Relaxed structures: P6/mmm HfB2(10-11) on Cmcm YGe(010)

5 cells of HfB2(10-11) on 4 of YGe(010), with [10-1-2] along [100]; the film is strained by +0.7% and −3.0% in the plane and +0.4% along its normal. The learned potential PET-MAD placed the film on the substrate, for up to three pairs of terminations. DFT then relaxed up to 6 Å on each side of the interface, with the rest of the substrate held and the rest of the film rigid, and the same atoms of each slab alone.

The interface (60 B, 24 Ge, 30 Hf and 24 Y atoms), relaxed in r2SCAN+rVV10:
138
Lattice="0 8.5527 0 -7.8845 -4.2763 0 0 0 40.32" pbc="T T F"
Ge -6.905 -0.001 6.531
Ge -2.963 -0.001 6.531
Ge -6.905 4.275 6.531
Ge -2.963 4.275 6.531
Y -4.934 -2.139 6.76
Y -4.934 2.137 6.76
Y -0.992 2.137 6.76
Y -0.992 6.414 6.76
Y -6.9 -0.002 9.351
Y -2.958 -0.002 9.351
Y -6.9 4.274 9.351
Y -2.958 4.274 9.351
Ge -4.928 -2.138 9.97
Ge -4.928 2.138 9.97
Ge -0.986 2.138 9.97
Ge -0.986 6.414 9.97
Ge -6.899 -2.138 11.741
Ge -6.899 2.138 11.741
Ge -2.957 2.138 11.741
Ge -2.957 6.415 11.741
Y -4.928 0 12.315
Y -0.986 0 12.315
Y -4.928 4.276 12.315
Y -0.986 4.276 12.315
Y -6.899 -2.138 14.7
Y -6.899 2.138 14.7
Y -2.957 2.138 14.7
Y -2.957 6.415 14.7
Ge -4.928 0 15.274
Ge -0.986 0 15.274
Ge -4.928 4.276 15.274
Ge -0.986 4.276 15.274
Ge -6.909 -0.035 17.092
Ge -2.946 -0.033 17.085
Ge -6.909 4.264 17.084
Ge -2.945 4.262 17.09
Y -4.928 2.117 17.493
Y -4.929 -2.163 17.689
Y -0.983 2.106 17.687
Y -0.99 6.388 17.688
Ge -4.924 2.123 20.123
Y -6.988 0.212 20.271
Y -2.884 0.206 20.262
Y -6.788 4.171 20.268
Y -3.073 4.18 20.266
Ge -4.924 -2.074 20.636
Ge -0.658 2.077 20.567
Ge -1.308 6.36 20.571
B -4.928 5.026 22.407
B -0.245 0.745 22.497
B -1.721 5.024 22.492
B -6.495 0.733 22.7
B -3.354 0.732 22.701
Hf -4.928 2.554 22.794
Hf -6.528 -1.665 22.874
Hf -3.33 -1.666 22.876
Hf -1.791 2.608 22.916
Hf -0.176 6.883 22.916
B -3.347 4.446 23.05
B -6.511 4.445 23.055
B -1.792 0.189 23.198
B -0.181 4.47 23.2
B -4.929 0.187 23.255
B -4.926 -0.907 24.645
B -1.763 -0.901 24.647
B -6.492 3.378 24.614
B -3.358 3.379 24.614
B -0.203 3.376 24.645
Hf -6.504 0.958 25.045
Hf -3.35 0.958 25.042
Hf -0.194 0.958 24.988
Hf -4.927 5.232 24.958
Hf -1.774 5.235 24.99
B -6.506 -1.469 25.346
B -3.351 -1.471 25.345
B -4.928 2.816 25.321
B -1.779 2.813 25.348
B -0.195 7.089 25.347
B -6.499 -2.546 26.787
B -4.924 1.739 26.797
B -1.769 1.733 26.795
B -3.35 6.007 26.786
B -0.195 6.009 26.796
Hf -1.769 -0.69 27.147
Hf -6.5 3.594 27.128
Hf -3.353 3.597 27.131
Hf -0.198 3.588 27.146
Hf -4.928 -0.691 27.154
B -6.505 1.173 27.499
B -3.351 1.173 27.499
B -0.197 1.173 27.499
B -4.928 5.449 27.499
B -1.774 5.449 27.499
B -6.505 0.096 28.928
B -3.351 0.096 28.928
B -0.197 0.096 28.928
B -4.928 4.372 28.928
B -1.774 4.372 28.928
Hf -6.505 -2.313 29.275
Hf -4.928 1.963 29.275
Hf -1.775 1.963 29.275
Hf -3.352 6.24 29.275
Hf -0.198 6.24 29.275
B -4.928 -0.451 29.629
B -1.774 -0.451 29.629
B -6.504 3.825 29.629
B -3.351 3.825 29.629
B -0.197 3.825 29.629
B -4.929 -1.533 31.081
B -6.506 2.743 31.081
B -3.352 2.743 31.081
B -0.198 2.743 31.081
B -1.775 7.02 31.081
Hf -6.505 0.321 31.384
Hf -3.352 0.321 31.384
Hf -0.198 0.321 31.384
Hf -4.928 4.597 31.384
Hf -1.775 4.597 31.384
B -6.505 -2.1 31.769
B -4.928 2.176 31.769
B -1.775 2.176 31.769
B -3.352 6.452 31.769
B -0.198 6.452 31.769
B -6.503 -3.209 33.286
B -4.926 1.067 33.286
B -1.772 1.067 33.286
B -3.349 5.344 33.286
B -0.195 5.344 33.286
Hf -4.927 -1.338 33.532
Hf -6.504 2.938 33.532
Hf -3.35 2.938 33.532
Hf -0.196 2.938 33.532
Hf -1.773 7.214 33.532
B -6.502 0.46 33.795
B -3.348 0.46 33.795
B -0.194 0.46 33.795
B -4.925 4.737 33.795
B -1.771 4.737 33.795

The strained slab of P6/mmm HfB2(10-11) alone (60 B and 30 Hf atoms), relaxed in r2SCAN+rVV10:
90
Lattice="0 8.5527 0 -7.8845 -4.2763 0 0 0 25.6" pbc="T T F"
B -6.499 0.826 7.206
B -3.345 0.826 7.206
B -0.191 0.826 7.205
B -4.922 5.102 7.206
B -1.768 5.102 7.206
Hf -6.502 -1.678 7.43
Hf -3.348 -1.678 7.43
Hf -4.925 2.598 7.43
Hf -1.771 2.598 7.43
Hf -0.194 6.874 7.43
B -4.924 0.207 7.727
B -1.77 0.207 7.727
B -6.501 4.483 7.727
B -3.347 4.483 7.727
B -0.194 4.483 7.727
B -4.922 -0.911 9.207
B -1.768 -0.911 9.207
B -6.499 3.365 9.207
B -3.345 3.365 9.207
B -0.191 3.365 9.207
Hf -6.505 0.947 9.612
Hf -3.351 0.947 9.612
Hf -0.197 0.946 9.612
Hf -4.928 5.223 9.612
Hf -1.774 5.223 9.612
B -6.504 -1.474 9.915
B -3.35 -1.474 9.915
B -4.927 2.802 9.915
B -1.773 2.802 9.915
B -0.196 7.079 9.915
B -6.502 -2.558 11.38
B -4.925 1.719 11.38
B -1.771 1.719 11.38
B -3.348 5.995 11.38
B -0.194 5.995 11.38
Hf -4.926 -0.706 11.729
Hf -1.772 -0.706 11.729
Hf -6.503 3.57 11.729
Hf -3.349 3.57 11.729
Hf -0.195 3.57 11.729
B -6.505 1.158 12.087
B -3.351 1.158 12.087
B -0.198 1.158 12.087
B -4.928 5.435 12.087
B -1.774 5.435 12.087
B -6.505 0.081 13.517
B -3.351 0.081 13.517
B -0.197 0.081 13.517
B -4.928 4.357 13.517
B -1.774 4.357 13.517
Hf -6.505 -2.328 13.863
Hf -4.928 1.948 13.863
Hf -1.775 1.948 13.863
Hf -3.352 6.225 13.863
Hf -0.198 6.225 13.863
B -4.928 -0.466 14.217
B -1.774 -0.466 14.217
B -6.505 3.81 14.217
B -3.351 3.81 14.217
B -0.197 3.81 14.217
B -4.929 -1.548 15.669
B -6.506 2.728 15.669
B -3.352 2.728 15.669
B -0.199 2.728 15.669
B -1.775 7.005 15.669
Hf -6.506 0.306 15.972
Hf -3.352 0.306 15.972
Hf -0.198 0.306 15.972
Hf -4.929 4.582 15.972
Hf -1.775 4.582 15.972
B -6.505 -2.115 16.357
B -4.928 2.161 16.357
B -1.775 2.161 16.357
B -3.352 6.437 16.357
B -0.198 6.437 16.357
B -6.503 -3.224 17.874
B -4.926 1.052 17.874
B -1.772 1.052 17.874
B -3.349 5.329 17.874
B -0.195 5.329 17.874
Hf -4.927 -1.353 18.12
Hf -6.504 2.923 18.12
Hf -3.35 2.923 18.12
Hf -0.196 2.923 18.12
Hf -1.773 7.199 18.12
B -6.502 0.445 18.383
B -3.348 0.445 18.383
B -0.194 0.445 18.383
B -4.925 4.722 18.383
B -1.771 4.722 18.383

The interface (60 B, 24 Ge, 30 Hf and 24 Y atoms), relaxed in r2SCAN+rVV10:
138
Lattice="0 8.5527 0 -7.8845 -4.2763 0 0 0 40.32" pbc="T T F"
Y -6.907 0.006 6.677
Y -2.965 0.006 6.677
Y -6.907 4.282 6.677
Y -2.965 4.282 6.677
Ge -4.935 -2.134 7.115
Ge -4.935 2.143 7.115
Ge -0.993 2.143 7.115
Ge -0.993 6.419 7.115
Ge -6.904 -2.136 8.968
Ge -6.904 2.14 8.968
Ge -2.961 2.14 8.968
Ge -2.961 6.416 8.968
Y -4.931 0.001 9.552
Y -0.989 0.001 9.552
Y -4.931 4.277 9.552
Y -0.989 4.277 9.552
Y -6.899 -2.138 11.929
Y -6.899 2.138 11.929
Y -2.957 2.138 11.929
Y -2.957 6.415 11.929
Ge -4.928 0 12.504
Ge -0.986 0 12.504
Ge -4.928 4.276 12.504
Ge -0.986 4.276 12.504
Ge -6.899 0 14.312
Ge -2.957 0 14.312
Ge -6.899 4.276 14.312
Ge -2.957 4.276 14.312
Y -4.928 -2.138 14.887
Y -4.928 2.138 14.887
Y -0.986 2.138 14.887
Y -0.986 6.414 14.887
Y -6.912 0.008 17.278
Y -2.955 -0.027 17.269
Y -6.892 4.288 17.281
Y -2.962 4.331 17.321
Ge -4.955 -2.126 17.822
Ge -4.913 2.15 17.841
Ge -1.011 2.154 17.849
Ge -0.96 6.422 17.826
Ge -6.958 -2.133 19.62
Ge -6.853 2.138 19.614
Ge -2.966 2.1 19.568
Ge -2.964 6.434 19.899
Y -4.993 -0.008 20.192
Y -0.92 -0.011 20.2
Y -4.88 4.262 20.274
Y -1.053 4.265 20.273
B -2.992 4.545 22.412
B -7.726 0.289 22.482
B -6.144 4.56 22.476
Hf -7.672 -2.147 22.645
B -4.567 0.302 22.564
B -1.417 0.3 22.562
Hf -6.198 2.128 22.629
Hf -2.988 2.108 22.585
Hf -4.549 -2.137 22.744
Hf -1.445 6.415 22.737
B -6.138 -0.283 23.035
B -7.737 3.991 23.038
B -4.572 3.959 22.995
B -1.418 3.961 22.994
B -2.996 -0.263 23.093
B -6.147 -1.392 24.498
B -2.993 -1.383 24.515
B -7.722 2.882 24.494
B -4.566 2.866 24.466
B -1.418 2.866 24.466
Hf -7.728 0.459 24.863
Hf -4.578 0.467 24.889
Hf -1.412 0.466 24.889
Hf -6.147 4.734 24.862
Hf -2.996 4.73 24.855
B -7.728 -1.959 25.184
B -4.574 -1.957 25.206
B -6.15 2.315 25.182
B -2.997 2.314 25.177
B -1.42 6.595 25.204
B -2.993 1.238 26.65
B -7.723 -3.038 26.651
B -6.149 1.239 26.651
B -4.57 5.511 26.651
B -1.418 5.511 26.65
Hf -6.154 -1.187 27.005
Hf -2.993 -1.19 27.012
Hf -7.72 3.089 27.004
Hf -4.57 3.089 26.995
Hf -1.421 3.089 26.994
B -7.728 0.674 27.358
B -4.574 0.674 27.358
B -1.42 0.674 27.358
B -6.151 4.951 27.358
B -2.997 4.951 27.358
B -7.728 -0.403 28.787
B -4.574 -0.403 28.787
B -1.42 -0.403 28.787
B -6.151 3.873 28.787
B -2.997 3.873 28.787
Hf -7.728 -2.812 29.133
Hf -6.151 1.464 29.133
Hf -2.997 1.464 29.133
Hf -4.574 5.741 29.133
Hf -1.42 5.741 29.133
B -6.15 -0.95 29.488
B -2.996 -0.95 29.488
B -7.727 3.327 29.488
B -4.573 3.326 29.488
B -1.419 3.326 29.488
B -6.152 -2.032 30.939
B -7.729 2.245 30.939
B -4.575 2.245 30.939
B -1.421 2.245 30.939
B -2.998 6.521 30.939
Hf -7.728 -0.178 31.242
Hf -4.574 -0.178 31.242
Hf -1.42 -0.178 31.242
Hf -6.151 4.099 31.242
Hf -2.997 4.099 31.242
B -7.728 -2.599 31.627
B -6.151 1.677 31.627
B -2.997 1.677 31.627
B -4.574 5.954 31.627
B -1.42 5.954 31.627
B -7.725 -3.708 33.145
B -6.148 0.569 33.145
B -2.995 0.569 33.145
B -4.572 4.845 33.145
B -1.418 4.845 33.145
Hf -6.149 -1.837 33.39
Hf -7.726 2.439 33.39
Hf -4.573 2.439 33.39
Hf -1.419 2.439 33.39
Hf -2.996 6.715 33.39
B -7.724 -0.038 33.654
B -4.57 -0.038 33.654
B -1.417 -0.038 33.654
B -6.147 4.238 33.654
B -2.993 4.238 33.654
